Relaxed structures from a DFT study of the reaction RuF* → Ru* + F* on Ru(0001) precovered with 5.9 N per nm²

They can include metastable forms and reference structures, such as a clean host or a free molecule. Learned potentials proposed many of the starting structures, and made any amorphous part.

A slab (N6Ru64), relaxed in rev-vdW-DF2 with the first 32 atoms held:
70
Lattice="10.8425 0 0 -5.4212 9.3898 0 0 0 22.5" pbc="T T F"
Ru 0 1.565 6
Ru 2.711 1.565 6
Ru 5.421 1.565 6
Ru 8.132 1.565 6
Ru -1.355 3.912 6
Ru 1.355 3.912 6
Ru 4.066 3.912 6
Ru 6.777 3.912 6
Ru -2.711 6.26 6
Ru 0 6.26 6
Ru 2.711 6.26 6
Ru 5.421 6.26 6
Ru -4.066 8.607 6
Ru -1.355 8.607 6
Ru 1.355 8.607 6
Ru 4.066 8.607 6
Ru 1.355 0.783 8.138
Ru 4.066 0.783 8.138
Ru 6.777 0.783 8.138
Ru 9.487 0.783 8.138
Ru 0 3.13 8.138
Ru 2.711 3.13 8.138
Ru 5.421 3.13 8.138
Ru 8.132 3.13 8.138
Ru -1.355 5.477 8.138
Ru 1.355 5.477 8.138
Ru 4.066 5.477 8.138
Ru 6.777 5.477 8.138
Ru -2.711 7.825 8.138
Ru 0 7.825 8.138
Ru 2.711 7.825 8.138
Ru 5.421 7.825 8.138
Ru 5.41 1.558 10.25
Ru -1.359 3.912 10.239
Ru 2.716 6.269 10.248
Ru 4.058 8.602 10.231
Ru 2.734 1.546 10.254
Ru -0.005 1.561 10.284
Ru 8.135 1.568 10.284
Ru 1.347 3.92 10.283
Ru 4.078 3.897 10.289
Ru 6.784 3.913 10.264
Ru -2.712 6.251 10.268
Ru -0.001 6.258 10.271
Ru 5.412 6.272 10.293
Ru -4.057 8.596 10.281
Ru -1.349 8.63 10.255
Ru 1.367 8.595 10.301
Ru -0.051 7.803 12.323
Ru 1.318 0.798 12.374
Ru 6.81 0.774 12.382
Ru 9.482 0.805 12.383
Ru 0.025 3.112 12.382
Ru 8.111 3.133 12.379
Ru 2.678 3.162 12.378
Ru 5.465 3.212 12.403
Ru 4.079 5.398 12.395
Ru -1.316 5.541 12.383
Ru 1.321 5.462 12.375
Ru 6.684 5.479 12.443
Ru -2.655 7.77 12.443
Ru 4.048 0.729 12.471
Ru 2.691 7.827 12.462
Ru 5.502 7.842 12.554
N -1.333 3.939 13.426
N 2.602 1.614 13.479
N 5.517 1.601 13.456
N 2.69 6.123 13.482
N 4.089 8.697 13.517
N -3.945 6.98 13.625
